Relaxed surfaces of CdSiAlP3 (P21)

Miller indices refer to the conventional cell with roughly a = 7.9 Å, b = 6.4 Å, c = 10.1 Å, beta = 101.2°. A slab's termination, or an adsorbate's site, needn't be the most stable one. Unless it was free, the lattice is the bulk crystal's, which may come from another functional.

A (101) slab (8 Al, 8 Cd, 24 P and 8 Si atoms), relaxed in r2SCAN+rVV10:
48
Lattice="6.3983 0 0 0 13.8376 0 0 0 25.4129" pbc="T T F"
P 0.531 12.115 7.101
Cd 2.926 12.61 7.62
P 4.063 1.005 7.778
P 0.532 8.6 8.116
Al 6.16 0.156 8.232
Cd 2.958 8.702 8.634
Si 0.098 10.727 8.805
P 0.825 5.097 9.023
P 4.208 10.841 8.981
Al 3.018 5.023 9.713
Si 3.272 1.218 9.833
P 1.005 1.426 9.77
Si 0.128 7.109 9.768
P 4.24 6.975 9.957
P 4.093 3.188 10.579
Al 0.069 3.451 10.554
P 1.004 11.379 10.766
Si 3.264 11.441 10.923
P 3.89 13.548 11.442
Cd 0.052 13.621 11.547
P 0.913 7.556 11.831
Al 3.286 7.796 11.989
Cd 0.045 9.859 12.518
P 3.896 10.017 12.569
P 0.697 3.821 12.844
Cd 3.244 3.979 12.895
Al 0.087 6.042 13.424
P 4.112 6.281 13.582
Cd 3.251 0.216 13.866
P 0.691 0.289 13.971
Si 0.065 2.397 14.49
P 4.203 2.459 14.647
P 0.894 10.649 14.834
Al 3.268 10.387 14.859
P 1.041 6.863 15.456
Si 3.327 6.728 15.645
P 4.204 12.412 15.643
Si 0.072 12.619 15.58
Al 6.217 8.814 15.7
P 1.009 2.996 16.432
P 4.024 8.741 16.39
Si 3.297 3.111 16.608
Cd 6.157 5.136 16.779
Al 2.961 13.682 17.181
P 3.731 5.238 17.297
P 0.864 12.833 17.635
Cd 6.125 1.228 17.793
P 3.73 1.723 18.312

A (100) slab (8 Al, 8 Cd, 24 P and 8 Si atoms), relaxed in r2SCAN+rVV10 with the first 20 atoms held:
48
Lattice="6.3983 0 0 0 10.095 0 0 0 28.9913" pbc="T T F"
Al 0.006 4.583 11.439
P 4.035 4.735 11.619
P 0.955 0.413 12.18
Si 3.21 0.406 12.302
Cd 6.377 8.236 12.799
P 3.833 8.397 12.836
Si 3.208 3.957 13.543
P 0.956 4.142 13.565
P 3.843 1.825 13.939
Cd 6.385 1.829 14.05
Al 3.2 7.481 14.941
P 0.825 7.563 15.122
P 4.024 5.267 15.174
Al 0.001 5.35 15.354
Cd 3.186 0.907 16.245
P 0.644 0.91 16.357
P 4.155 8.688 16.73
Si 0.009 8.873 16.752
P 0.634 4.434 17.46
Cd 3.178 4.594 17.496
P 3.961 3.693 7.206
P 0.799 6.202 7.272
Al 3.032 5.679 7.76
Al 6.013 4.296 7.981
P 0.479 9.683 8.405
Cd 2.917 9.497 8.854
P 4.166 7.319 8.986
Si 0.056 7.514 8.955
P 0.643 3.049 9.711
Cd 3.217 3.237 9.652
Si 0.02 0.905 10.194
P 4.151 0.977 10.364
P 0.832 6.737 10.921
Al 3.205 6.873 11.128
Si 6.396 2.324 17.99
P 4.137 2.327 18.127
P 0.845 8.091 18.66
Al 3.208 8.332 18.915
Al 0.062 5.951 19.213
P 4.074 6.161 19.439
P 0.941 1.759 19.94
Si 3.227 1.662 20.078
Cd 6.051 9.693 20.198
Si 2.921 4.946 20.842
P 3.65 9.688 20.788
Cd 6.14 3.475 21.369
P 0.962 5.667 21.377
P 3.687 3.111 21.786

A (001) slab (8 Al, 8 Cd, 24 P and 8 Si atoms), relaxed in r2SCAN+rVV10 with the first 24 atoms held:
48
Lattice="6.3983 0 0 0 7.8712 0 0 0 32.3056" pbc="T T F"
Al 3.206 3.093 11.662
Al 3.2 6.976 11.736
P 0.825 7.168 11.686
P 0.836 2.89 11.78
P 4.035 3.227 13.863
Al 0.001 7.012 13.906
Al 0.006 3.024 13.981
P 4.024 6.82 13.956
P 0.956 5.041 14.785
Cd 3.178 1.12 15.023
Si 3.208 4.987 14.963
P 0.634 1.055 15.174
P 3.843 5.006 17.131
Cd 6.385 5.116 17.147
Si 0.011 1.215 17.339
P 4.154 1.334 17.367
P 0.955 3.029 18.217
Si 3.21 3.148 18.245
Cd 3.186 7.118 18.437
P 0.644 7.228 18.452
P 3.833 3.308 20.409
Cd 6.377 3.243 20.561
Si 0.009 7.247 20.621
P 4.155 7.193 20.799
P 3.572 6.763 6.946
P 4.107 3.144 7.337
Cd 5.942 6.962 7.578
Si 6.143 3.126 8.01
P 0.961 4.917 8.115
Si 3.262 5.031 8.259
Cd 3.253 0.942 8.407
P 0.673 1.192 8.55
P 3.81 5.055 10.472
Cd 6.37 5.005 10.591
Si 6.385 1.129 10.714
P 4.138 1.08 10.841
Al 3.178 1.325 21.592
Al 3.166 5.234 21.631
P 0.795 5.404 21.644
P 0.808 1.146 21.731
P 4.016 1.411 23.848
P 4.015 5.127 23.872
Al 0.04 5.371 23.936
Al 0.037 1.167 23.99
Si 2.954 3.267 24.29
Cd 2.719 7.211 24.666
P 0.886 3.277 24.8
P 0.353 7.187 25.361

A (102) slab (12 Al, 12 Cd, 36 P and 12 Si atoms), relaxed in r2SCAN+rVV10 with the first 35 atoms held:
72
Lattice="6.3983 0 0 0 20.1236 0 0 0 25.9782" pbc="T T F"
P 0.955 17.229 10.91
P 3.843 19.484 10.943
Si 3.21 17.318 10.993
Cd 6.385 19.572 11.011
Cd 3.178 3.866 11.078
Al 0.006 6.037 11.113
P 4.035 6.272 11.111
Al 3.2 10.582 11.114
P 0.634 3.736 11.178
P 0.825 10.774 11.166
Si 0.009 12.865 11.196
P 4.155 12.73 11.324
P 0.956 7.393 12.808
Si 3.208 7.258 12.937
P 4.024 9.35 12.967
Al 0.001 9.541 13.019
P 0.836 13.852 13.022
Al 3.206 14.087 13.02
P 3.833 16.388 12.954
Cd 3.186 0.552 13.122
Si 0.011 2.806 13.139
Cd 6.377 16.257 13.054
P 0.644 0.64 13.189
P 4.154 2.895 13.222
P 0.955 3.949 14.799
P 3.843 6.204 14.832
Si 3.21 4.038 14.882
Cd 6.385 6.292 14.9
Cd 3.178 10.71 14.967
Al 0.006 12.881 15.001
P 4.035 13.115 14.999
Al 3.2 17.426 15.003
P 0.634 10.579 15.067
P 0.825 17.617 15.054
Si 0.009 19.709 15.084
P 4.013 19.708 7.054
P 0.792 3.86 7.205
P 0.485 16.881 7.185
P 4.172 6.083 7.399
Cd 2.878 17.513 7.517
Al 6.099 18.993 7.735
Al 3.025 4.119 7.844
Si 6.254 5.695 7.902
P 0.958 0.523 8.848
P 3.596 9.751 8.942
Si 3.224 0.358 8.971
P 4.043 2.474 9.094
Al 0.017 2.657 9.132
P 0.872 7.153 9.139
Al 3.301 7.476 9.189
P 0.481 13.799 9.177
Si 0.049 16.029 9.216
P 4.157 16.193 9.308
Cd 5.985 9.394 9.434
Cd 2.925 14.015 9.555
P 4.143 19.57 15.257
Al 2.889 1.103 16.381
Al 6.119 16.129 16.391
Cd 6.082 2.607 16.587
Cd 2.765 7.525 16.709
P 0.95 14.204 16.742
Si 3.242 14.178 16.815
P 3.678 3.226 16.921
P 0.789 0.391 17.01
Si 0.086 9.461 16.986
P 3.913 16.309 16.989
P 0.37 7.31 17.222
P 4.183 9.578 17.22
Si 2.992 11.131 18.137
Cd 6.142 12.701 18.402
P 0.981 10.567 18.763
P 3.695 13.123 18.775
